Relaxed structures: Fm-3m Ag(100) on P63/mmc MgMoN2(10-12)

4 cells of Ag(100) on 1 of MgMoN2(10-12), with [011] along [1-210]; the film is strained by +0.9% and +0.7% in the plane and −1.1% along its normal. The learned potential PET-MAD placed the film on the substrate, for up to three pairs of terminations. DFT then relaxed up to 6 Å on each side of the interface, with the rest of the substrate held and the rest of the film rigid, and the same atoms of each slab alone.

The interface (Ag24Mg20Mo20N40), relaxed in r2SCAN+rVV10:
104
Lattice="2.9063 0 0 0 11.6483 0 0 0 48" pbc="T T F"
N 1.452 8.853 6.906
N 0 0.19 7.884
Mo 1.456 10.308 7.896
Mg 2.906 7.703 7.97
Mg 1.454 1.771 8.057
N 0.001 3.385 8.249
Mo 1.46 4.795 8.67
N 0 9.605 9.222
N 1.455 6.783 9.376
Mo 0.002 11.52 10.115
N 1.455 1.378 10.247
Mg 0.003 2.894 10.413
Mg 1.454 8.72 10.431
N 1.455 4.501 10.601
Mo 0.002 6.049 10.773
N 1.453 10.711 11.398
N 0.001 7.923 11.754
Mo 1.453 0.941 12.313
N 0 2.469 12.503
Mg 1.453 4.035 12.683
Mg 0 9.859 12.683
N 0 5.6 12.863
Mo 1.453 7.128 13.061
N 0 0.138 13.619
N 1.453 9.018 14.016
Mo 0 2.029 14.574
N 1.453 3.557 14.772
Mg 0 5.122 14.953
Mg 1.453 10.946 14.953
N 1.453 6.688 15.133
Mo 0 8.216 15.331
N 1.453 1.226 15.889
N 0 10.106 16.285
Mo 1.453 3.116 16.844
N 0 4.644 17.042
Mg 0 0.386 17.222
Mg 1.453 6.21 17.222
N 0 7.775 17.402
Mo 1.453 9.303 17.601
N 0 2.314 18.159
N 1.453 11.194 18.555
Mo 0 4.204 19.114
N 1.453 5.732 19.312
Mg 1.453 1.473 19.492
Mg 0 7.298 19.492
N 1.453 8.863 19.672
Mo 0 10.391 19.87
N 1.453 3.401 20.429
N 0 0.633 20.825
Mo 1.453 5.292 21.383
N 0 6.82 21.582
Mg 0 2.561 21.762
Mg 1.453 8.385 21.762
N 0 9.951 21.942
Mo 1.453 11.479 22.14
N 0 4.489 22.699
N 1.453 1.721 23.095
Mo 0 6.38 23.653
N 1.453 7.908 23.851
Mg 1.453 3.649 24.032
Mg 0 9.473 24.032
N 1.453 11.033 24.207
Mo 0 0.909 24.396
N 1.453 5.588 24.967
N 0 2.793 25.333
Mo 1.453 7.472 25.946
N 0 9.008 26.152
Mg 0 4.76 26.283
Mg 1.453 10.592 26.322
N 0 0.471 26.472
Mo 1.453 1.985 26.633
N 0 6.704 27.278
N 1.453 3.88 27.532
Mo 0.001 8.625 28.158
N 1.453 10.088 28.449
Mg 1.453 5.87 28.64
Mg 0 0.047 28.658
N 1.453 1.622 28.724
Mo 0 3.169 28.831
N 0 4.829 29.681
Ag 1.461 7.493 30.889
Ag 1.455 10.251 30.928
Ag 1.455 1.468 31.13
Ag 1.454 4.349 31.392
Ag 0.005 8.795 33.014
Ag 0.002 11.621 33.038
Ag 0.003 5.995 33.118
Ag 0.002 2.855 33.21
Ag 1.456 1.432 35.148
Ag 1.456 4.424 35.104
Ag 1.456 7.355 35.136
Ag 1.457 10.213 35.109
Ag 0.003 0.03 37.142
Ag 0.003 2.942 37.142
Ag 0.003 5.854 37.142
Ag 0.003 8.766 37.142
Ag 1.453 1.483 39.169
Ag 1.453 4.395 39.169
Ag 1.453 7.308 39.169
Ag 1.453 10.22 39.169
Ag 2.905 0.029 41.153
Ag 2.905 2.941 41.153
Ag 2.905 5.853 41.153
Ag 2.905 8.765 41.153

The strained slab of Fm-3m Ag(100) alone (Ag24), relaxed in r2SCAN+rVV10:
24
Lattice="2.9063 0 0 0 11.6483 0 0 0 24" pbc="T T F"
Ag 1.456 1.48 6.98
Ag 1.456 4.392 6.98
Ag 1.456 7.304 6.98
Ag 1.456 10.216 6.98
Ag 0.003 0.022 8.964
Ag 0.003 2.934 8.964
Ag 0.003 5.846 8.964
Ag 0.003 8.758 8.964
Ag 1.458 1.478 10.991
Ag 1.458 4.39 10.991
Ag 1.458 7.302 10.991
Ag 1.458 10.214 10.991
Ag 0.006 0.022 13.009
Ag 0.006 2.934 13.009
Ag 0.006 5.846 13.009
Ag 0.006 8.758 13.009
Ag 1.456 1.476 15.037
Ag 1.456 4.388 15.037
Ag 1.456 7.3 15.037
Ag 1.456 10.212 15.037
Ag 0.002 0.021 17.02
Ag 0.002 2.933 17.02
Ag 0.002 5.846 17.02
Ag 0.002 8.758 17.02
